Relaxed structures from a DFT study of CF4 adsorbed on 4H-SiC(0001), with one OH on each top Si atom

They can include metastable forms and reference structures, such as a clean host or a free molecule. Learned potentials proposed many of the starting structures, and made any amorphous part.

A slab (C49F4H24O12Si48), relaxed in r2SCAN+rVV10 with the first 36 atoms held:
137
Lattice="10.6518 0 0 -5.3259 9.2248 0 0 0 28" pbc="T T F"
H 0 0 5
H 5.326 0 5
H 2.663 1.538 5
H 7.989 1.538 5
H 0 3.075 5
H 5.326 3.075 5
H -2.663 4.613 5
H 2.663 4.613 5
H 0 6.15 5
H 5.326 6.15 5
H -2.663 7.688 5
H 2.663 7.688 5
C 0 0 6.098
C 5.326 0 6.098
C 2.663 1.537 6.098
C 7.989 1.537 6.098
C 0 3.075 6.098
C 5.326 3.075 6.098
C -2.663 4.612 6.098
C 2.663 4.612 6.098
C 0 6.15 6.098
C 5.326 6.15 6.098
C -2.663 7.687 6.098
C 2.663 7.687 6.098
Si 3.551 0 6.729
Si 8.877 0 6.729
Si 0.888 1.537 6.729
Si 6.213 1.537 6.729
Si -1.775 3.075 6.729
Si 3.551 3.075 6.729
Si 0.888 4.612 6.729
Si 6.213 4.612 6.729
Si -1.775 6.15 6.729
Si 3.551 6.15 6.729
Si -4.438 7.687 6.729
Si 0.888 7.687 6.729
C 3.551 0.001 8.617
C 8.877 0.001 8.617
C 0.888 1.536 8.617
C 6.214 1.536 8.617
C -1.775 3.076 8.617
C 3.551 3.076 8.617
C 0.888 4.611 8.617
C 6.213 4.611 8.617
C -1.775 6.151 8.617
C 3.551 6.151 8.617
C -4.438 7.686 8.617
C 0.888 7.686 8.617
Si 2.663 1.539 9.246
Si 7.989 1.539 9.246
Si 0 3.073 9.246
Si 5.326 3.073 9.246
Si -2.663 4.614 9.246
Si 2.663 4.614 9.246
Si 0 6.148 9.246
Si 5.326 6.148 9.246
Si -2.663 7.689 9.246
Si 2.663 7.689 9.246
Si -5.326 9.223 9.246
Si 0 9.223 9.246
C 2.663 1.542 11.129
C 7.989 1.542 11.129
C 0 3.07 11.129
C 5.326 3.07 11.129
C -2.663 4.617 11.129
C 2.663 4.617 11.129
C 0 6.145 11.129
C 5.326 6.146 11.129
C -2.663 7.692 11.129
C 2.663 7.692 11.129
C 0 9.22 11.129
C 5.326 9.22 11.13
Si 1.775 0.006 11.764
Si 7.102 0.006 11.764
Si 4.438 1.531 11.764
Si 9.764 1.531 11.764
Si 1.775 3.081 11.764
Si 7.101 3.081 11.764
Si -0.888 4.606 11.763
Si 4.439 4.606 11.764
Si -3.55 6.156 11.764
Si 1.775 6.156 11.764
Si -0.888 7.681 11.763
Si 4.438 7.681 11.765
C 1.781 0.017 13.656
C 7.107 0.017 13.655
C 4.443 1.521 13.655
C 9.77 1.52 13.656
C 1.781 3.092 13.656
C 7.107 3.092 13.656
C -0.883 4.595 13.653
C 4.444 4.595 13.655
C -3.545 6.167 13.656
C 1.781 6.166 13.656
C -0.882 7.671 13.654
C 4.443 7.67 13.657
Si 2.675 1.557 14.265
Si 8.001 1.557 14.265
Si 0.012 3.056 14.264
Si 5.338 3.055 14.264
Si -2.651 4.632 14.264
Si 2.676 4.631 14.264
Si 0.011 6.13 14.261
Si 5.338 6.13 14.265
Si -2.65 7.707 14.265
Si 2.674 7.707 14.267
Si -5.314 9.205 14.265
Si 0.012 9.205 14.263
O 2.777 1.633 15.913
O 8.103 1.634 15.914
O 0.116 2.982 15.914
O 5.442 2.977 15.913
O -2.544 4.709 15.913
O 2.788 4.704 15.911
O 0.1 6.051 15.91
O 5.441 6.052 15.914
O -2.547 7.783 15.914
O 2.772 7.782 15.916
O -5.212 9.128 15.914
O 0.117 9.13 15.911
H 1.98 2.004 16.323
H 7.304 2 16.324
H -0.683 2.616 16.326
H 4.643 2.61 16.324
H 1.994 5.063 16.337
H 7.312 5.081 16.326
H -0.701 5.671 16.307
H 4.644 5.679 16.323
H -3.344 8.154 16.324
H 1.977 8.159 16.325
H -0.676 8.755 16.326
H 4.643 8.758 16.325
F 1.658 5.748 18.528
F 0.692 7.685 18.471
F -0.491 5.895 18.761
C 0.668 6.48 19.02
F 0.819 6.592 20.33

A slab (C49F4H24O12Si48), relaxed in r2SCAN+rVV10 with the first 36 atoms held:
137
Lattice="10.6518 0 0 -5.3259 9.2248 0 0 0 28" pbc="T T F"
H 0 0 5
H 5.326 0 5
H 2.663 1.538 5
H 7.989 1.538 5
H 0 3.075 5
H 5.326 3.075 5
H -2.663 4.613 5
H 2.663 4.613 5
H 0 6.15 5
H 5.326 6.15 5
H -2.663 7.688 5
H 2.663 7.688 5
C 0 0 6.098
C 5.326 0 6.098
C 2.663 1.537 6.098
C 7.989 1.537 6.098
C 0 3.075 6.098
C 5.326 3.075 6.098
C -2.663 4.612 6.098
C 2.663 4.612 6.098
C 0 6.15 6.098
C 5.326 6.15 6.098
C -2.663 7.687 6.098
C 2.663 7.687 6.098
Si 3.551 0 6.729
Si 8.877 0 6.729
Si 0.888 1.537 6.729
Si 6.213 1.537 6.729
Si -1.775 3.075 6.729
Si 3.551 3.075 6.729
Si 0.888 4.612 6.729
Si 6.213 4.612 6.729
Si -1.775 6.15 6.729
Si 3.551 6.15 6.729
Si -4.438 7.687 6.729
Si 0.888 7.687 6.729
C 3.551 0.001 8.617
C 8.877 0.001 8.617
C 0.888 1.536 8.617
C 6.214 1.536 8.617
C -1.775 3.076 8.617
C 3.551 3.076 8.617
C 0.888 4.611 8.617
C 6.214 4.611 8.617
C -1.775 6.151 8.617
C 3.551 6.151 8.617
C -4.438 7.686 8.617
C 0.888 7.686 8.617
Si 2.663 1.539 9.246
Si 7.989 1.539 9.246
Si 0 3.073 9.246
Si 5.326 3.073 9.246
Si -2.663 4.614 9.246
Si 2.663 4.614 9.246
Si 0 6.148 9.246
Si 5.326 6.148 9.246
Si -2.663 7.689 9.246
Si 2.663 7.689 9.246
Si -5.326 9.223 9.246
Si 0 9.223 9.246
C 2.663 1.542 11.129
C 7.989 1.542 11.129
C 0 3.07 11.129
C 5.326 3.07 11.129
C -2.663 4.617 11.129
C 2.663 4.617 11.129
C 0 6.145 11.129
C 5.326 6.146 11.13
C -2.663 7.692 11.13
C 2.663 7.692 11.129
C 0 9.22 11.129
C 5.326 9.22 11.13
Si 1.776 0.007 11.764
Si 7.101 0.006 11.763
Si 4.439 1.531 11.764
Si 9.765 1.531 11.764
Si 1.776 3.081 11.764
Si 7.101 3.082 11.763
Si -0.887 4.606 11.764
Si 4.439 4.606 11.764
Si -3.55 6.156 11.764
Si 1.776 6.156 11.764
Si -0.887 7.681 11.764
Si 4.439 7.681 11.764
C 1.781 0.017 13.656
C 7.107 0.017 13.653
C 4.444 1.521 13.656
C 9.77 1.521 13.656
C 1.781 3.092 13.656
C 7.107 3.093 13.653
C -0.882 4.596 13.656
C 4.444 4.596 13.656
C -3.545 6.167 13.657
C 1.781 6.167 13.656
C -0.882 7.67 13.656
C 4.444 7.671 13.656
Si 2.676 1.558 14.265
Si 8 1.557 14.26
Si 0.013 3.056 14.265
Si 5.339 3.055 14.264
Si -2.651 4.632 14.264
Si 2.676 4.633 14.265
Si 0.012 6.13 14.265
Si 5.339 6.131 14.265
Si -2.65 7.708 14.265
Si 2.675 7.707 14.264
Si -5.313 9.206 14.266
Si 0.013 9.205 14.264
O 2.78 1.635 15.914
O 8.089 1.634 15.908
O 0.122 2.985 15.913
O 5.445 2.977 15.913
O -2.547 4.706 15.914
O 2.779 4.71 15.914
O 0.114 6.055 15.914
O 5.441 6.054 15.914
O -2.547 7.785 15.914
O 2.778 7.785 15.912
O -5.208 9.132 15.914
O 0.116 9.13 15.913
H 1.982 2.003 16.324
H 7.284 2.006 16.305
H -0.674 2.633 16.339
H 4.649 2.608 16.326
H 1.979 5.076 16.324
H 7.306 5.072 16.326
H -0.684 5.686 16.324
H 4.641 5.69 16.325
H -3.344 8.153 16.325
H 1.981 8.156 16.324
H -0.681 8.761 16.324
H 4.647 8.77 16.331
F 9.043 0.053 18.504
F 9.277 2.205 18.593
F 7.301 1.322 18.696
C 8.573 1.172 19.033
F 8.67 1.107 20.352

A slab (C49F4H24O12Si48), relaxed in r2SCAN+rVV10 with the first 36 atoms held:
137
Lattice="10.6518 0 0 -5.3259 9.2248 0 0 0 28" pbc="T T F"
H 0 0 5
H 5.326 0 5
H 2.663 1.538 5
H 7.989 1.538 5
H 0 3.075 5
H 5.326 3.075 5
H -2.663 4.613 5
H 2.663 4.613 5
H 0 6.15 5
H 5.326 6.15 5
H -2.663 7.688 5
H 2.663 7.688 5
C 0 0 6.098
C 5.326 0 6.098
C 2.663 1.537 6.098
C 7.989 1.537 6.098
C 0 3.075 6.098
C 5.326 3.075 6.098
C -2.663 4.612 6.098
C 2.663 4.612 6.098
C 0 6.15 6.098
C 5.326 6.15 6.098
C -2.663 7.687 6.098
C 2.663 7.687 6.098
Si 3.551 0 6.729
Si 8.877 0 6.729
Si 0.888 1.537 6.729
Si 6.213 1.537 6.729
Si -1.775 3.075 6.729
Si 3.551 3.075 6.729
Si 0.888 4.612 6.729
Si 6.213 4.612 6.729
Si -1.775 6.15 6.729
Si 3.551 6.15 6.729
Si -4.438 7.687 6.729
Si 0.888 7.687 6.729
C 3.551 0.001 8.617
C 8.877 0.001 8.617
C 0.888 1.536 8.617
C 6.214 1.536 8.617
C -1.775 3.076 8.617
C 3.551 3.076 8.617
C 0.888 4.611 8.617
C 6.214 4.611 8.617
C -1.775 6.151 8.617
C 3.551 6.151 8.617
C -4.438 7.686 8.617
C 0.888 7.686 8.617
Si 2.663 1.539 9.246
Si 7.989 1.539 9.246
Si 0.001 3.073 9.246
Si 5.326 3.073 9.246
Si -2.663 4.614 9.246
Si 2.664 4.614 9.246
Si 0 6.148 9.246
Si 5.326 6.148 9.246
Si -2.663 7.689 9.246
Si 2.663 7.689 9.246
Si -5.325 9.223 9.246
Si 0 9.223 9.246
C 2.664 1.542 11.13
C 7.989 1.542 11.129
C 0.001 3.071 11.129
C 5.326 3.07 11.13
C -2.663 4.617 11.129
C 2.664 4.617 11.129
C 0.001 6.146 11.129
C 5.327 6.145 11.129
C -2.662 7.692 11.129
C 2.663 7.692 11.129
C 0.001 9.221 11.129
C 5.327 9.22 11.129
Si 1.776 0.007 11.765
Si 7.102 0.007 11.764
Si 4.439 1.531 11.765
Si 9.765 1.531 11.763
Si 1.776 3.082 11.764
Si 7.102 3.082 11.764
Si -0.887 4.606 11.764
Si 4.439 4.606 11.765
Si -3.55 6.156 11.764
Si 1.776 6.157 11.764
Si -0.887 7.681 11.764
Si 4.439 7.681 11.763
C 1.782 0.017 13.657
C 7.108 0.017 13.656
C 4.444 1.52 13.657
C 9.77 1.521 13.655
C 1.782 3.092 13.655
C 7.107 3.092 13.656
C -0.882 4.596 13.655
C 4.445 4.596 13.657
C -3.545 6.167 13.656
C 1.782 6.167 13.656
C -0.881 7.67 13.655
C 4.444 7.67 13.655
Si 2.675 1.557 14.267
Si 8.002 1.557 14.265
Si 0.013 3.056 14.263
Si 5.339 3.055 14.266
Si -2.65 4.632 14.265
Si 2.676 4.632 14.265
Si 0.013 6.13 14.264
Si 5.339 6.131 14.265
Si -2.649 7.707 14.264
Si 2.676 7.707 14.264
Si -5.314 9.206 14.263
Si 0.013 9.205 14.265
O 2.776 1.633 15.916
O 8.106 1.633 15.914
O 0.118 2.983 15.91
O 5.441 2.979 15.914
O -2.548 4.708 15.914
O 2.778 4.708 15.914
O 0.117 6.054 15.913
O 5.443 6.057 15.914
O -2.537 7.778 15.911
O 2.782 7.784 15.913
O -5.223 9.128 15.912
O 0.115 9.128 15.914
H 1.981 2.009 16.327
H 7.309 2.002 16.325
H -0.675 2.61 16.327
H 4.644 2.609 16.324
H 1.979 5.073 16.324
H 7.306 5.078 16.324
H -0.682 5.688 16.324
H 4.644 5.691 16.326
H -3.33 8.138 16.337
H 1.986 8.154 16.326
H -0.682 8.756 16.323
H 4.628 8.751 16.311
F 0.813 1.592 18.456
F -3.631 8.841 18.525
F 4.887 9.084 18.796
C 0.749 0.397 19.024
F 0.931 0.523 20.329

A slab (C49F4H24O12Si48), relaxed in r2SCAN+rVV10 with the first 36 atoms held:
137
Lattice="10.6518 0 0 -5.3259 9.2248 0 0 0 28" pbc="T T F"
H 0 0 5
H 5.326 0 5
H 2.663 1.538 5
H 7.989 1.538 5
H 0 3.075 5
H 5.326 3.075 5
H -2.663 4.613 5
H 2.663 4.613 5
H 0 6.15 5
H 5.326 6.15 5
H -2.663 7.688 5
H 2.663 7.688 5
C 0 0 6.098
C 5.326 0 6.098
C 2.663 1.537 6.098
C 7.989 1.537 6.098
C 0 3.075 6.098
C 5.326 3.075 6.098
C -2.663 4.612 6.098
C 2.663 4.612 6.098
C 0 6.15 6.098
C 5.326 6.15 6.098
C -2.663 7.687 6.098
C 2.663 7.687 6.098
Si 3.551 0 6.729
Si 8.877 0 6.729
Si 0.888 1.537 6.729
Si 6.213 1.537 6.729
Si -1.775 3.075 6.729
Si 3.551 3.075 6.729
Si 0.888 4.612 6.729
Si 6.213 4.612 6.729
Si -1.775 6.15 6.729
Si 3.551 6.15 6.729
Si -4.438 7.687 6.729
Si 0.888 7.687 6.729
C 3.551 0.001 8.617
C 8.877 0.001 8.617
C 0.888 1.536 8.617
C 6.214 1.536 8.617
C -1.775 3.076 8.617
C 3.551 3.076 8.617
C 0.888 4.611 8.617
C 6.214 4.611 8.617
C -1.775 6.151 8.617
C 3.551 6.151 8.617
C -4.438 7.686 8.617
C 0.888 7.686 8.617
Si 2.663 1.539 9.246
Si 7.989 1.539 9.246
Si 0 3.073 9.246
Si 5.326 3.073 9.246
Si -2.663 4.614 9.246
Si 2.663 4.614 9.246
Si 0 6.148 9.246
Si 5.326 6.148 9.246
Si -2.663 7.689 9.246
Si 2.663 7.689 9.246
Si -5.326 9.223 9.246
Si 0 9.223 9.246
C 2.663 1.542 11.129
C 7.989 1.542 11.129
C 0 3.07 11.13
C 5.326 3.07 11.129
C -2.662 4.617 11.129
C 2.663 4.617 11.13
C 0.001 6.145 11.13
C 5.326 6.145 11.13
C -2.663 7.692 11.129
C 2.663 7.692 11.129
C 0 9.22 11.129
C 5.326 9.22 11.129
Si 1.776 0.006 11.764
Si 7.101 0.006 11.764
Si 4.439 1.531 11.764
Si 9.765 1.531 11.764
Si 1.776 3.081 11.765
Si 7.102 3.082 11.763
Si -0.887 4.606 11.764
Si 4.439 4.606 11.765
Si -3.55 6.156 11.764
Si 1.776 6.157 11.765
Si -0.887 7.681 11.764
Si 4.439 7.681 11.764
C 1.782 0.017 13.655
C 7.107 0.017 13.655
C 4.444 1.521 13.655
C 9.77 1.52 13.656
C 1.781 3.092 13.657
C 7.107 3.093 13.653
C -0.882 4.595 13.656
C 4.444 4.595 13.657
C -3.545 6.167 13.656
C 1.781 6.168 13.657
C -0.882 7.67 13.655
C 4.444 7.67 13.656
Si 2.676 1.557 14.265
Si 8.001 1.557 14.261
Si 0.012 3.055 14.266
Si 5.339 3.055 14.264
Si -2.651 4.632 14.264
Si 2.676 4.632 14.266
Si 0.013 6.13 14.265
Si 5.339 6.13 14.265
Si -2.65 7.707 14.265
Si 2.676 7.708 14.267
Si -5.312 9.204 14.264
Si 0.012 9.205 14.264
O 2.78 1.633 15.913
O 8.093 1.641 15.91
O 0.114 2.979 15.915
O 5.447 2.977 15.913
O -2.549 4.706 15.913
O 2.779 4.71 15.915
O 0.115 6.054 15.914
O 5.442 6.054 15.914
O -2.548 7.783 15.913
O 2.78 7.79 15.915
O -5.202 9.129 15.911
O 0.113 9.129 15.912
H 1.981 1.997 16.326
H 7.298 2.037 16.303
H -0.687 2.619 16.328
H 4.653 2.602 16.326
H 1.98 5.079 16.325
H 7.306 5.075 16.325
H -0.683 5.686 16.325
H 4.643 5.687 16.325
H -3.346 8.153 16.323
H 1.985 8.161 16.328
H -0.684 8.758 16.323
H 4.655 8.768 16.331
F 7.194 0.237 18.464
F 9.354 0.374 18.508
F 8.151 2.147 18.805
C 8.229 0.844 19.024
F 8.217 0.616 20.328
